Relaxed surfaces of SnNiP2S6 (R3)

Miller indices refer to the conventional cell with roughly a = 6.2 Å, c = 19.6 Å. A slab's termination, or an adsorbate's site, needn't be the most stable one. Unless it was free, the lattice is the bulk crystal's, which may come from another functional.

A (0001) slab (4 Ni, 8 P, 24 S and 4 Sn atoms), relaxed in r2SCAN+rVV10 with the first 16 atoms held:
40
Lattice="6.1748 0 0 -0.0008 10.7067 0 0 0 24.0596" pbc="T T F"
P 3.067 1.778 9.882
P 6.154 7.132 9.882
S 4.276 0.226 10.424
S 1.118 1.506 10.423
S 3.803 3.601 10.426
S 1.188 5.579 10.424
S 4.205 6.859 10.423
S 0.716 8.955 10.426
S 5.432 1.828 13.634
S 1.83 3.804 13.635
S 5.011 5.049 13.635
S 2.344 7.182 13.634
S 4.917 9.157 13.635
S 1.923 10.402 13.635
P 3.061 5.345 14.167
P 6.148 10.698 14.167
S 1.841 0.241 7.137
S 5.013 1.483 7.138
S 2.353 3.609 7.135
S 4.928 5.594 7.137
S 1.926 6.836 7.138
S 5.44 8.963 7.135
P 3.068 1.778 7.676
P 6.155 7.132 7.676
Sn 6.155 3.564 8.771
Ni 3.067 5.347 8.781
Sn 3.067 8.917 8.771
Ni 6.154 10.701 8.781
Sn 3.06 1.777 15.269
Ni 6.148 3.561 15.291
Sn 6.147 7.131 15.269
Ni 3.06 8.914 15.291
P 3.06 5.345 16.375
P 6.147 10.698 16.375
S 0.7 1.817 16.921
S 4.275 3.8 16.919
S 1.113 5.063 16.918
S 3.787 7.17 16.921
S 1.188 9.153 16.919
S 4.2 10.417 16.918

A (10-17) slab (6 Ni, 12 P, 36 S and 6 Sn atoms, net moment 2 μB), relaxed in r2SCAN+rVV10 with the first 30 atoms held:
60
Lattice="6.1748 0 0 3.0931 14.0801 0 0 0 31.0904" pbc="T T F"
S 8.017 10.806 12.078
S 1.194 4.532 12.516
Sn 3.073 8.256 12.59
S 5.023 11.91 12.652
P 6.16 6.16 12.751
S 4.211 5.668 13.106
P 3.073 11.928 13.26
Ni 6.16 9.828 13.431
S 8.531 13.804 13.634
S 6.896 7.526 14.075
S 1.836 1.476 14.547
S 4.281 9.282 14.985
S 5.017 2.58 15.121
Sn 6.16 13.006 15.059
P 3.072 10.91 15.22
S 7.298 10.418 15.575
P 3.067 2.598 15.729
Ni 6.154 0.498 15.899
S 2.35 4.474 16.103
S 3.809 12.276 16.544
S 4.923 6.226 17.016
Sn 6.153 3.676 17.528
S 7.368 14.032 17.454
S 1.929 7.33 17.59
P 3.066 1.58 17.689
S 1.117 1.088 18.044
P 6.154 7.348 18.198
Ni 3.066 5.249 18.368
S 5.437 9.224 18.572
S 3.803 2.946 19.013
S 1.582 1.381 7.34
S 4.859 2.409 7.531
P 2.967 2.458 8.333
S 2.333 4.368 8.752
Ni 6.163 1.173 8.877
S 5.001 5.975 9.615
S 7.664 14.077 9.901
Sn 6.183 3.478 10.16
S 1.958 7.19 10.191
P 3.189 1.422 10.261
S 1.296 0.712 10.648
P 6.188 7.164 10.79
Ni 3.093 5.086 10.951
S 5.437 9.025 11.128
S 3.807 2.833 11.622
S 8.156 10.882 19.471
S 1.234 4.721 19.928
Sn 3.075 8.378 20.025
P 6.165 6.325 20.164
S 5.124 12.136 20.266
S 4.253 5.751 20.535
P 3.065 12.109 20.704
Ni 6.155 9.983 20.827
S 8.473 13.916 20.943
S 6.86 7.717 21.494
S 4.129 9.389 22.392
Sn 6.143 13.237 22.495
P 3.054 11.103 22.665
S 7.164 10.786 22.921
S 3.826 12.324 24.009

A (01-15) slab (4 Ni, 8 P, 24 S and 4 Sn atoms, net moment 2 μB), relaxed in r2SCAN+rVV10 with the first 18 atoms held:
40
Lattice="6.1748 0 0 3.08 11.0334 0 0 0 28.3812" pbc="T T F"
S 5.019 3.051 11.547
Sn 6.155 5.694 11.64
P 3.069 3.603 11.802
S 7.364 8.295 11.789
S 1.837 2.044 12.28
S 3.804 6.697 12.955
S 5.44 0.446 13.441
P 3.067 4.903 13.588
Ni 6.155 2.819 13.758
S 7.294 5.001 14.186
S 5.012 9.756 14.698
Sn 3.068 1.366 14.791
S 4.277 3.967 14.94
P 3.062 10.308 14.953
S 8.005 8.75 15.431
S 0.717 2.369 16.106
S 5.433 7.152 16.592
P 6.155 0.575 16.739
S 5.471 8.99 7.097
S 2.128 7.624 8.403
Sn 3.154 10.118 8.479
P 6.237 7.98 8.609
S 5.147 6.328 9.121
S 3.911 0.003 9.884
S 2.383 4.781 10.277
P 6.243 9.277 10.392
Ni 3.119 7.141 10.59
S 4.188 9.352 10.838
Ni 6.138 9.521 16.902
S 4.206 0.702 17.322
S 1.783 5.217 17.902
Sn 3.056 8.043 17.923
S 4.241 10.616 18.085
P 6.06 5.984 18.158
S 4.674 4.639 18.747
S 6.914 9.148 19.171
Ni 3.082 5.967 19.568
P 6.279 7.329 19.887
S 4.384 7.42 20.678
S 7.662 6.432 21.048

A (10-14) slab (6 Ni, 12 P, 36 S and 6 Sn atoms), relaxed in r2SCAN+rVV10 with the first 20 atoms held:
60
Lattice="11.4572 0 0 -4.793 10.4087 0 0 0 26.1699" pbc="T T F"
S -1.191 3.107 11.577
S 2.141 8.311 11.577
S 3.693 2.207 11.83
Ni 1.285 2.873 11.797
S 7.025 7.411 11.83
Ni 4.617 8.077 11.797
P 9.331 1.39 12.169
P 1.206 6.594 12.169
S 7.498 1.711 13.013
S -0.627 6.916 13.013
S 1.052 0.791 13.158
S 4.384 5.996 13.158
P 10.584 0.589 13.802
P 2.459 5.793 13.802
S 1.887 3.847 14.022
S 5.219 9.051 14.022
Sn -0.947 4.305 14.181
Sn 2.385 9.509 14.181
S 7.659 4.671 14.34
S -0.466 9.876 14.34
S 2.685 0.188 7.327
S 6.017 5.393 7.328
S 3.67 3.456 7.781
S 7.001 8.66 7.781
P 2.787 1.774 8.57
P 6.119 6.979 8.57
Ni 5.676 3.719 8.751
Ni -2.449 8.923 8.751
S 6.004 1.617 9.422
S -2.12 6.821 9.422
S 0.989 2.178 9.479
S 4.322 7.383 9.479
P 4.182 1.144 10.149
P 7.514 6.348 10.149
S 7.133 4.333 10.343
S -0.992 9.537 10.343
Sn 4.077 4.766 10.594
Sn -4.048 9.97 10.594
S 1.259 5.13 10.74
S 4.591 10.334 10.74
S 10.137 1.72 15.447
Ni 7.737 2.363 15.406
S 5.284 2.649 15.407
S 2.011 6.925 15.447
Ni -0.389 7.567 15.406
S -2.842 7.853 15.406
P 4.265 0.856 15.842
P 7.596 6.06 15.842
S 2.455 1.153 16.584
S 5.786 6.357 16.584
S 7.456 0.104 16.761
S -0.669 5.309 16.761
P 5.536 0.05 17.459
P 8.868 5.255 17.459
S 8.069 3.315 17.634
S -0.057 8.519 17.634
Sn 5.417 3.777 17.84
Sn -2.709 8.983 17.839
S 5.266 1.146 19.079
S -2.86 6.351 19.079

A (10-11) slab (4 Ni, 8 P, 24 S and 4 Sn atoms, net moment 2 μB), relaxed in r2SCAN+rVV10 with the first 20 atoms held:
40
Lattice="6.1748 0 0 -3.0939 6.7349 0 0 0 33.8796" pbc="T T F"
S 3.824 3.483 12.302
Sn 0 1.898 12.776
S 2.372 0.311 13.16
P 3.087 3.442 14.204
S 1.139 4.036 14.322
P 3.089 1.312 14.789
S 5.039 0.878 15.216
S -1.878 4.376 15.556
Ni 0.001 2.865 16.213
S 1.858 1.209 16.416
S 0.737 4.903 17.463
Sn 3.088 3.318 17.938
S -0.715 1.731 18.322
P 0.001 4.862 19.365
S -1.948 5.456 19.484
P 0.002 2.732 19.951
S 1.952 2.299 20.378
S 1.21 5.796 20.718
Ni 3.088 4.285 21.375
S 4.945 2.629 21.578
S 0.728 2.273 7.196
Sn 3.092 0.505 7.551
S 2.299 5.643 8.053
P -0.023 2.077 9.011
S 4.086 2.473 9.079
P 3.065 6.674 9.561
S -1.055 6.323 9.847
S 1.056 3.016 10.465
Ni 3.083 1.463 11.077
S 1.969 6.55 11.282
S -2.331 6.292 22.537
Sn 0.005 4.738 23.089
S 2.361 3.156 23.41
P 3.198 6.279 24.486
S 4.381 0.292 24.674
P 2.977 4.173 25.088
Ni -0.015 5.468 25.635
S -1.31 3.647 25.722
S 1.485 0.284 25.771
S 1.583 4.217 26.546

A (01-12) slab (6 Ni, 12 P, 36 S and 6 Sn atoms), relaxed in r2SCAN+rVV10 with the first 24 atoms held:
60
Lattice="7.4115 0 0 0.0029 12.3601 0 0 0 28.2012" pbc="T T F"
S 3.822 1.871 11.689
S 3.823 8.051 11.689
S 7.409 0.709 11.826
S 7.41 6.889 11.826
Sn 1.4 3.079 12.659
Sn 1.402 9.259 12.659
S 2.868 5.43 13.418
S 2.869 11.61 13.418
S 6.38 4.22 13.695
P 6.99 6.169 13.692
S 6.381 10.4 13.695
P 6.992 12.349 13.692
S 5.781 1.221 14.786
P 1.514 6.168 14.755
S 5.782 7.401 14.786
P 1.516 12.348 14.755
S 1.857 1.937 15.255
S 1.859 8.117 15.255
Ni 7.111 3.077 15.793
Ni 7.113 9.257 15.793
S 1.244 4.957 16.375
S 1.246 11.137 16.375
S 4.831 3.795 16.513
S 4.832 9.975 16.513
S 2.386 3.77 7.152
S 2.387 9.95 7.152
Sn 4.01 6.093 7.914
Sn 4.012 12.273 7.914
S 5.443 2.228 8.766
S 5.445 8.408 8.766
S 1.728 0.945 8.928
S 1.73 7.125 8.928
P 2.143 3.01 8.956
P 2.144 9.19 8.957
P 4.092 2.989 10
P 4.094 9.169 10
S 0.89 4.125 10.132
S 0.892 10.305 10.132
S 4.362 5.045 10.364
S 4.363 11.225 10.364
Ni 2.25 6.125 11.107
Ni 2.252 12.305 11.107
Sn 6.244 6.157 17.349
Sn 6.246 12.337 17.349
S 0.324 2.319 18.001
S 0.325 8.499 18.001
P 4.449 3.167 18.427
P 4.45 9.347 18.427
S 3.664 1.26 18.508
S 3.666 7.44 18.508
P 6.398 2.951 19.425
P 6.399 9.131 19.426
S 3.481 4.554 19.531
S 3.482 10.734 19.531
Ni 5.037 6.145 19.714
Ni 5.039 12.325 19.714
S 6.821 4.844 20.111
S 6.822 11.024 20.111
S 6.088 1.56 20.853
S 6.09 7.74 20.852

A (02-21) slab (10 Ni, 20 P, 60 S and 10 Sn atoms), relaxed in r2SCAN+rVV10 with the first 38 atoms held:
100
Lattice="12.3593 0 0 -3.1019 13.1077 0 0 0 28.6913" pbc="T T F"
S 1.21 9.988 12.448
S 7.389 9.988 12.448
Ni 3.088 11.635 12.44
Ni 9.268 11.635 12.44
S 1.869 0.131 12.907
S 8.048 0.131 12.907
S 3.834 3.339 13.142
S 10.014 3.339 13.142
Sn 0.004 4.981 13.326
Sn 6.184 4.981 13.326
S 2.376 6.589 13.601
S 8.555 6.589 13.601
S -1.947 9.812 13.715
S 4.233 9.812 13.715
P 0 10.314 14.059
P 6.18 10.314 14.059
S 1.95 13.069 14.137
S 8.13 13.069 14.137
P 0 12.503 14.359
P 6.179 12.503 14.359
S 1.218 3.072 15.098
S 7.398 3.072 15.098
Ni 3.097 4.719 15.09
Ni 9.277 4.719 15.09
S -1.225 6.323 15.557
S 4.955 6.323 15.557
S 0.741 9.531 15.792
S 6.921 9.531 15.792
Sn 3.091 11.173 15.975
Sn 9.27 11.173 15.975
S -0.718 12.78 16.251
S 5.462 12.78 16.251
S 4.242 2.896 16.365
S 10.421 2.896 16.365
P 0.009 3.399 16.709
P 6.189 3.399 16.709
S 1.959 6.153 16.787
S 8.138 6.153 16.787
S -1.608 10.773 7.349
S 4.571 10.773 7.349
S 4.672 0.573 7.692
S 10.851 0.573 7.692
Ni -0.016 12.16 8.05
Ni 6.164 12.16 8.05
S 1.289 10.349 8.314
S 7.469 10.349 8.314
S 1.784 0.767 8.67
S 7.964 0.767 8.67
P 3.185 10.984 8.799
P 9.365 10.984 8.799
P 6.069 0.05 9.051
P 12.248 0.05 9.051
S 4.593 3.978 9.91
S 10.772 3.978 9.91
S 1.607 6.854 10.311
S 7.787 6.854 10.311
S -2.353 10.241 10.6
S 3.827 10.241 10.6
Ni 0.013 5.334 10.665
Ni 6.192 5.334 10.665
Sn -0.008 11.878 10.683
Sn 6.171 11.878 10.683
S 1.305 3.525 10.888
S 7.485 3.525 10.888
S 5.459 0.355 10.992
S 11.639 0.355 10.992
S -1.276 7.024 11.34
S 4.904 7.024 11.34
P 3.208 4.141 11.368
P 9.388 4.141 11.368
P 2.999 6.309 11.669
P 9.178 6.309 11.669
P -0.035 5.593 17.044
P 6.145 5.593 17.044
S -2.026 9.267 17.696
S 4.154 9.267 17.696
Ni 0.004 10.931 17.707
Ni 6.183 10.931 17.707
S 1.97 12.539 18.142
S 8.15 12.539 18.142
S 0.787 2.578 18.344
S 6.967 2.578 18.344
Sn 3.052 4.272 18.507
Sn 9.232 4.272 18.507
S -0.741 5.938 18.85
S 5.438 5.938 18.85
S 1.011 9.23 19.164
S 7.191 9.231 19.164
P 3.069 9.596 19.39
P 9.249 9.596 19.39
S -1.047 12.188 19.564
S 5.133 12.188 19.564
P 3.07 11.784 19.69
P 9.249 11.784 19.69
S 3.827 8.739 21.005
S 10.007 8.739 21.005
Sn -0.017 10.44 21.322
Sn 6.162 10.44 21.322
S 2.304 12.184 21.468
S 8.484 12.184 21.468
